Relaxed crystal structures

Ti2VPd (P4/mmm), relaxed in r2SCAN:
{"group": "P4/mmm", "cell": {"a": 3.129, "c": 6.278}, "sites": [["Ti", "2g", 0, 0, 0.2406], ["V", "1c", 0.5, 0.5, 0], ["Pd", "1d", 0.5, 0.5, 0.5]]}

VTc2Ge (Fm-3m), relaxed in r2SCAN:
{"group": "Fm-3m", "cell": {"a": 6.028}, "sites": [["V", "4a", 0, 0, 0], ["Tc", "8c", 0.25, 0.25, 0.25], ["Ge", "4b", 0.5, 0.5, 0.5]]}

V13Rh3 (Amm2), relaxed in r2SCAN:
{"group": "Amm2", "cell": {"a": 5.952, "b": 8.439, "c": 8.411}, "sites": [["V", "2a", 0, 0, 0], ["V", "2a", 0, 0, 0.495], ["V", "2b", 0.5, 0, 0.0014], ["V", "4c", 0.247, 0, 0.2422], ["V", "4d", 0, 0.2428, 0.2468], ["V", "4e", 0.5, 0.2486, 0.7449], ["V", "8f", 0.249, 0.2495, 0.9972], ["Rh", "2b", 0.5, 0, 0.4815], ["Rh", "4c", 0.2446, 0, 0.7518]]}

V13Rh3 (Pm-3m), relaxed in r2SCAN:
{"group": "Pm-3m", "cell": {"a": 5.951}, "sites": [["V", "1a", 0, 0, 0], ["V", "1b", 0.5, 0.5, 0.5], ["V", "3d", 0.5, 0, 0], ["V", "8g", 0.2484, 0.2484, 0.2484], ["Rh", "3c", 0, 0.5, 0.5]]}

VCr3 (Fm-3m), relaxed in r2SCAN:
{"group": "Fm-3m", "cell": {"a": 5.898}, "sites": [["V", "4a", 0, 0, 0], ["Cr", "4b", 0.5, 0.5, 0.5], ["Cr", "8c", 0.25, 0.25, 0.25]]}

VCr3 (Fm-3m), relaxed in OFR2:
{"group": "Fm-3m", "cell": {"a": 5.702}, "sites": [["V", "4a", 0, 0, 0], ["Cr", "4b", 0.5, 0.5, 0.5], ["Cr", "8c", 0.25, 0.25, 0.25]]}

Ti2VPd (Fm-3m), relaxed in r2SCAN:
{"group": "Fm-3m", "cell": {"a": 6.274}, "sites": [["V", "4a", 0, 0, 0], ["Pd", "4b", 0.5, 0.5, 0.5], ["Ti", "8c", 0.25, 0.25, 0.25]]}
